Relaxed crystal structures

BaCN2 (R-3c), relaxed in r2SCAN+rVV10:
{"group": "R-3c", "cell": {"a": 14.679, "c": 7.54}, "sites": [["Ba", "18e", 0.2068, 0, 0.25], ["C", "18e", 0.7824, 0, 0.25], ["N", "36f", 0.0449, 0.2385, 0.8946]]}

B4CN4 (R-3c), relaxed in r2SCAN+rVV10:
{"group": "R-3c", "cell": {"a": 12.971, "c": 19.782}, "sites": [["C", "18e", 0.108, 0, 0.25], ["C", "18e", 0.891, 0, 0.25], ["N", "18e", 0.2173, 0, 0.25], ["B", "18e", 0.7747, 0, 0.25], ["B", "18e", 0.4425, 0, 0.25], ["N", "18e", 0.5537, 0, 0.25], ["B", "36f", 0.3312, 0.1118, 0.2503], ["B", "36f", 0.4464, 0.3352, 0.2506], ["B", "36f", 0.5544, 0.2225, 0.2511], ["N", "36f", 0.3351, 0.2242, 0.2503], ["N", "36f", 0.4421, 0.1109, 0.2507], ["N", "36f", 0.5566, 0.3347, 0.2515]]}

C5N (R-3c), relaxed in r2SCAN+rVV10:
{"group": "R-3c", "cell": {"a": 11.098, "c": 19.325}, "sites": [["N", "36f", 0.1895, 0.9057, 0.0004], ["C", "36f", 0.3262, 0.9957, -0.0001], ["C", "36f", 0.3757, 0.1453, -0.0021], ["C", "36f", 0.4273, 0.9525, 0.0012], ["C", "36f", 0.5215, 0.2376, -0.0049], ["C", "36f", 0.3811, 0.8103, 0.0048]]}

B6C12N7 (R-3c), relaxed in r2SCAN+rVV10:
{"group": "R-3c", "cell": {"a": 8.74, "c": 40.101}, "sites": [["C", "36f", 0.1278, 0.9473, 0], ["C", "36f", 0.2574, 0.8978, 0], ["C", "36f", 0.4368, 0.0282, 0], ["C", "36f", 0.4882, 0.2058, 0], ["N", "12c", 0, 0, 0.3333], ["N", "6a", 0, 0, 0.25], ["N", "12c", 0, 0, 0.0836], ["N", "18e", 0.4999, 0, 0.25], ["N", "36f", 0.3333, 0.1667, 0.25], ["B", "18e", 0.1669, 0, 0.25], ["B", "18e", 0.6666, 0, 0.25], ["B", "36f", 0.4999, 0.1666, 0.2499]]}

B3C2N3 (R-3c), relaxed in r2SCAN+rVV10:
{"group": "R-3c", "cell": {"a": 17.255, "c": 20.035}, "sites": [["C", "18e", 0.0827, 0, 0.25], ["C", "18e", 0.918, 0, 0.25], ["C", "18e", 0.1655, 0, 0.25], ["C", "18e", 0.8361, 0, 0.25], ["C", "36f", 0.2473, 0.0834, 0.2503], ["C", "36f", 0.2465, 0.1639, 0.2502], ["B", "18e", 0.3291, 0, 0.25], ["B", "18e", 0.5804, 0, 0.25], ["N", "18e", 0.4126, 0, 0.25], ["N", "18e", 0.6638, 0, 0.25], ["B", "36f", 0.3347, 0.2525, 0.2507], ["B", "36f", 0.4148, 0.168, 0.2514], ["B", "36f", 0.497, 0.0833, 0.2511], ["B", "36f", 0.5016, 0.3355, 0.252], ["B", "36f", 0.5822, 0.2502, 0.2527], ["N", "36f", 0.3289, 0.0839, 0.2507], ["N", "36f", 0.4175, 0.2521, 0.2517], ["N", "36f", 0.5027, 0.4196, 0.2515], ["N", "36f", 0.4976, 0.1668, 0.2524], ["N", "36f", 0.5841, 0.3346, 0.253]]}

BC2N (P-6m2), relaxed in r2SCAN+rVV10:
{"group": "P-6m2", "cell": {"a": 2.476, "c": 6.522}, "sites": [["B", "1a", 0, 0, 0], ["N", "1c", "1/3", "2/3", 0], ["C", "1b", 0, 0, 0.5], ["C", "1f", "2/3", "1/3", 0.5]]}

B4CN4 (R-3c), relaxed in r2SCAN:
{"group": "R-3c", "cell": {"a": 12.972, "c": 20.901}, "sites": [["C", "18e", 0.1081, 0, 0.25], ["C", "18e", 0.891, 0, 0.25], ["N", "18e", 0.2174, 0, 0.25], ["B", "18e", 0.7747, 0, 0.25], ["B", "18e", 0.4426, 0, 0.25], ["N", "18e", 0.5538, 0, 0.25], ["B", "36f", 0.3312, 0.1117, 0.2503], ["B", "36f", 0.4463, 0.3352, 0.2505], ["B", "36f", 0.5544, 0.2225, 0.251], ["N", "36f", 0.3351, 0.2242, 0.2503], ["N", "36f", 0.4422, 0.1109, 0.2506], ["N", "36f", 0.5566, 0.3346, 0.2513]]}

B4CN4 (P-3m1), relaxed in r2SCAN+rVV10:
{"group": "P-3m1", "cell": {"a": 2.494, "c": 29.394}, "sites": [["C", "2d", "1/3", "2/3", 0], ["N", "2c", 0, 0, 0.111], ["B", "2d", "1/3", "2/3", 0.111], ["B", "2c", 0, 0, 0.222], ["N", "2d", "1/3", "2/3", 0.222], ["N", "2c", 0, 0, 0.3329], ["B", "2d", "1/3", "2/3", 0.3329], ["B", "2c", 0, 0, 0.4439], ["N", "2d", "1/3", "2/3", 0.444]]}

B4CN4 (P3m1), relaxed in r2SCAN+rVV10:
{"group": "P3m1", "cell": {"a": 2.548, "c": 37.466}, "sites": [["C", "1a", 0, 0, 0], ["C", "1b", "1/3", "2/3", 0.013], ["C", "1b", "1/3", "2/3", 0.0548], ["C", "1c", "2/3", "1/3", 0.0681], ["B", "1c", "2/3", "1/3", 0.1119], ["N", "1a", 0, 0, 0.126], ["B", "1a", 0, 0, 0.1674], ["N", "1b", "1/3", "2/3", 0.1815], ["B", "1b", "1/3", "2/3", 0.2229], ["N", "1c", "2/3", "1/3", 0.237], ["B", "1c", "2/3", "1/3", 0.2784], ["N", "1a", 0, 0, 0.2925], ["B", "1a", 0, 0, 0.3339], ["N", "1b", "1/3", "2/3", 0.3481], ["B", "1b", "1/3", "2/3", 0.3894], ["N", "1c", "2/3", "1/3", 0.4036], ["B", "1c", "2/3", "1/3", 0.445], ["N", "1a", 0, 0, 0.4591], ["B", "1a", 0, 0, 0.5005], ["N", "1b", "1/3", "2/3", 0.5146], ["B", "1b", "1/3", "2/3", 0.556], ["N", "1c", "2/3", "1/3", 0.5702], ["B", "1c", "2/3", "1/3", 0.6115], ["N", "1a", 0, 0, 0.6257], ["B", "1a", 0, 0, 0.6671], ["N", "1b", "1/3", "2/3", 0.6812], ["B", "1b", "1/3", "2/3", 0.7226], ["N", "1c", "2/3", "1/3", 0.7367], ["B", "1c", "2/3", "1/3", 0.7781], ["N", "1a", 0, 0, 0.7923], ["B", "1a", 0, 0, 0.8336], ["N", "1b", "1/3", "2/3", 0.8478], ["B", "1b", "1/3", "2/3", 0.8892], ["N", "1c", "2/3", "1/3", 0.9033], ["B", "1c", "2/3", "1/3", 0.9448], ["N", "1a", 0, 0, 0.9586]]}

B4CN4 (Cm), relaxed in r2SCAN+rVV10:
{"group": "Cm", "cell": {"a": 4.32, "b": 67.402, "c": 3.571, "beta": 113.79}, "sites": [["C", "2a", 0, 0, 0], ["C", "2a", 0.3367, 0, -0.0007], ["C", "4b", 0.5094, 0.018, -0.0008], ["C", "4b", 0.836, 0.018, -0.0004], ["B", "4b", 0.0194, 0.037, -0.002], ["N", "4b", 0.3549, 0.0364, -0.002], ["B", "4b", 0.5239, 0.0551, -0.0036], ["N", "4b", 0.8557, 0.0555, -0.0051], ["B", "4b", 0.0218, 0.074, -0.0057], ["N", "4b", 0.3548, 0.0737, -0.0063], ["B", "4b", 0.5212, 0.0923, -0.0066], ["N", "4b", 0.8543, 0.0925, -0.0075], ["B", "4b", 0.021, 0.111, -0.0071], ["N", "4b", 0.3542, 0.1109, -0.008], ["B", "4b", 0.5209, 0.1294, -0.0072], ["N", "4b", 0.8541, 0.1295, -0.0081], ["B", "4b", 0.021, 0.148, -0.007], ["N", "4b", 0.3542, 0.148, -0.0079], ["B", "4b", 0.5211, 0.1665, -0.0066], ["N", "4b", 0.8543, 0.1666, -0.0075], ["B", "4b", 0.0212, 0.1851, -0.0062], ["N", "4b", 0.3544, 0.1851, -0.007], ["B", "4b", 0.5214, 0.2036, -0.0058], ["N", "4b", 0.8546, 0.2036, -0.0066], ["B", "4b", 0.0215, 0.2222, -0.0055], ["N", "4b", 0.3547, 0.2222, -0.0063], ["B", "4b", 0.5215, 0.2407, -0.0053], ["N", "4b", 0.8547, 0.2407, -0.0061]]}
